Relaxed surfaces of CrSI (Pmmn)

Miller indices refer to the conventional cell with roughly a = 3.7 Å, b = 4.8 Å, c = 8.7 Å. A slab's termination, or an adsorbate's site, needn't be the most stable one. Unless it was free, the lattice is the bulk crystal's, which may come from another functional.

A (001) slab (4 Cr, 4 I and 4 S atoms, net moment 12 μB), relaxed in r2SCAN+rVV10:
12
Lattice="3.689 0 0 0 4.7155 0 0 0 29.0639" pbc="T T F"
I 2.767 1.179 7.14
Cr 0.922 1.179 9.12
S 0.922 3.537 9.552
S 2.767 1.179 10.679
Cr 2.767 3.537 11.111
I 0.922 3.537 13.09
I 2.767 1.179 15.974
Cr 0.922 1.179 17.953
S 0.922 3.537 18.385
S 2.767 1.179 19.512
Cr 2.767 3.537 19.944
I 0.922 3.537 21.924
